Relaxed structures: Al(111) on LiAlO2(100) (γ-LiAlO2 structure)

The metal film is strained to fit the substrate, and the learned potential PET-MAD placed it. DFT then relaxed the substrate's upper half and the film's two nearest planes, with the rest of the film rigid.

The strained film alone (56 Al atoms), relaxed in r2SCAN+rVV10:
56
Lattice="5.1427 0 0 0 18.699 0 0 0 29.1517" pbc="T T F"
Al 2.101 0.057 16.744
Al 4.671 1.389 16.744
Al 2.098 2.724 16.743
Al 4.669 4.055 16.735
Al 2.098 5.392 16.736
Al 4.672 6.72 16.744
Al 2.09 8.066 16.734
Al 4.661 9.403 16.66
Al 2.093 10.746 16.727
Al 4.671 12.087 16.734
Al 2.094 13.421 16.724
Al 4.665 14.756 16.733
Al 2.096 16.089 16.744
Al 4.671 17.423 16.745
Al 1.155 9.406 19.043
Al 3.752 10.733 19.047
Al 3.749 0.056 19.071
Al 1.178 1.392 19.074
Al 3.749 2.729 19.071
Al 1.174 4.065 19.071
Al 3.745 5.401 19.069
Al 1.18 6.735 19.072
Al 3.752 8.08 19.05
Al 1.179 12.077 19.067
Al 3.743 13.409 19.065
Al 1.173 14.745 19.069
Al 3.748 16.081 19.071
Al 1.177 17.419 19.074
Al 0.275 0.056 21.345
Al 2.846 1.391 21.345
Al 0.275 2.727 21.345
Al 2.846 4.063 21.345
Al 0.275 5.398 21.345
Al 2.846 6.734 21.345
Al 0.275 8.07 21.345
Al 2.846 9.405 21.345
Al 0.275 10.741 21.345
Al 2.846 12.077 21.345
Al 0.275 13.412 21.345
Al 2.846 14.748 21.345
Al 0.275 16.084 21.345
Al 2.846 17.419 21.345
Al 1.989 0.056 23.648
Al 4.56 1.391 23.648
Al 1.989 2.727 23.648
Al 4.56 4.063 23.648
Al 1.989 5.398 23.648
Al 4.56 6.734 23.648
Al 1.989 8.07 23.648
Al 4.56 9.405 23.648
Al 1.989 10.741 23.648
Al 4.56 12.077 23.648
Al 1.989 13.412 23.648
Al 4.56 14.748 23.648
Al 1.989 16.084 23.648
Al 4.56 17.419 23.648

The substrate's slab alone (24 Al, 24 Li and 48 O atoms), relaxed in r2SCAN+rVV10:
96
Lattice="5.1427 0 0 0 18.699 0 0 0 29.1517" pbc="T T F"
O 3.556 4.711 5.5
O 3.556 10.944 5.5
O 3.556 17.177 5.5
Li 1.772 4.626 5.553
Li 1.772 10.859 5.553
Li 1.772 17.092 5.553
O 3.462 1.395 5.662
O 3.462 7.628 5.662
O 3.462 13.861 5.662
Al 1.791 1.472 5.855
Al 1.791 7.705 5.855
Al 1.791 13.938 5.855
O 0.86 0.061 5.994
Li 4.214 3.12 5.992
O 0.86 6.294 5.994
Li 4.214 9.353 5.992
O 0.86 12.527 5.994
Li 4.214 15.586 5.992
Al 4.231 6.111 6.153
Al 4.231 12.344 6.153
Al 4.231 18.577 6.153
O 1.057 2.955 6.252
O 1.057 9.188 6.252
O 1.057 15.421 6.252
Al 0.855 3.137 8.02
O 4.117 6.112 7.959
Al 0.855 9.37 8.02
O 4.117 12.345 7.959
Al 0.855 15.603 8.02
O 4.117 18.578 7.959
Li 0.889 6.19 8.099
Li 0.889 12.423 8.099
Li 0.889 18.656 8.099
O 4.273 3.225 8.186
O 4.273 9.458 8.186
O 4.273 15.691 8.186
O 1.718 4.545 8.563
O 1.718 10.778 8.563
O 1.718 17.011 8.563
Li 3.53 1.558 8.671
Al 3.472 4.675 8.729
Li 3.53 7.791 8.671
Al 3.472 10.908 8.729
Li 3.53 14.024 8.671
Al 3.472 17.141 8.729
O 1.504 1.688 8.777
O 1.504 7.921 8.777
O 1.504 14.154 8.777
Al 1.685 1.617 10.539
O 3.623 4.834 10.494
Al 1.685 7.85 10.539
O 3.623 11.067 10.494
Al 1.685 14.083 10.539
O 3.623 17.3 10.494
Li 1.645 4.664 10.612
Li 1.645 10.897 10.612
Li 1.645 17.13 10.612
O 3.424 1.443 10.676
O 3.424 7.676 10.676
O 3.424 13.909 10.676
O 0.887 0.153 11.213
O 0.887 6.386 11.213
O 0.887 12.619 11.213
Al 4.205 0.024 11.303
O 1.051 3.038 11.291
Al 4.205 6.257 11.303
O 1.051 9.271 11.291
Al 4.205 12.49 11.303
O 1.051 15.504 11.291
Li 4.15 3.142 11.355
Li 4.15 9.375 11.355
Li 4.15 15.608 11.355
Al 0.915 0.026 13.132
Al 0.88 3.119 13.095
O 4.278 6.217 13.07
Al 0.915 6.259 13.132
Al 0.88 9.352 13.095
O 4.278 12.45 13.07
Al 0.915 12.492 13.132
Al 0.88 15.586 13.095
O 4.278 18.683 13.07
O 4.312 3.128 13.274
O 4.312 9.361 13.274
O 4.312 15.594 13.274
O 1.588 4.705 13.525
O 1.588 10.938 13.525
O 1.588 17.171 13.525
O 1.583 1.555 13.625
O 1.583 7.788 13.625
O 1.583 14.021 13.625
Li 3.454 1.608 13.717
Li 3.446 4.633 13.723
Li 3.454 7.841 13.717
Li 3.446 10.866 13.723
Li 3.454 14.074 13.717
Li 3.446 17.099 13.723

The strained film alone (56 Al atoms), relaxed in r2SCAN+rVV10:
56
Lattice="5.1427 0 0 0 18.699 0 0 0 29.1517" pbc="T T F"
Al 2.788 0.143 15.876
Al 0.217 1.478 15.876
Al 2.788 2.814 15.876
Al 0.217 4.149 15.876
Al 2.788 5.485 15.876
Al 0.217 6.821 15.876
Al 2.788 8.156 15.876
Al 0.217 9.492 15.876
Al 2.788 10.828 15.876
Al 0.217 12.163 15.876
Al 2.788 13.499 15.876
Al 0.217 14.835 15.876
Al 2.788 16.17 15.876
Al 0.217 17.506 15.876
Al 4.422 0.144 18.215
Al 1.851 1.48 18.215
Al 4.422 2.816 18.215
Al 1.851 4.151 18.215
Al 4.422 5.487 18.215
Al 1.851 6.823 18.215
Al 4.422 8.158 18.215
Al 1.851 9.494 18.215
Al 4.422 10.829 18.215
Al 1.851 12.165 18.215
Al 4.422 13.501 18.215
Al 1.851 14.836 18.215
Al 4.422 16.172 18.215
Al 1.851 17.508 18.215
Al 0.954 0.142 20.494
Al 3.526 1.478 20.494
Al 0.954 2.813 20.494
Al 3.526 4.149 20.494
Al 0.954 5.485 20.494
Al 3.526 6.82 20.494
Al 0.954 8.156 20.494
Al 3.526 9.492 20.494
Al 0.954 10.827 20.494
Al 3.526 12.163 20.494
Al 0.954 13.499 20.494
Al 3.526 14.834 20.494
Al 0.954 16.17 20.494
Al 3.526 17.506 20.494
Al 2.668 0.142 22.798
Al 0.097 1.478 22.798
Al 2.668 2.813 22.798
Al 0.097 4.149 22.798
Al 2.668 5.485 22.798
Al 0.097 6.82 22.798
Al 2.668 8.156 22.798
Al 0.097 9.492 22.798
Al 2.668 10.827 22.798
Al 0.097 12.163 22.798
Al 2.668 13.499 22.798
Al 0.097 14.834 22.798
Al 2.668 16.17 22.798
Al 0.097 17.506 22.798
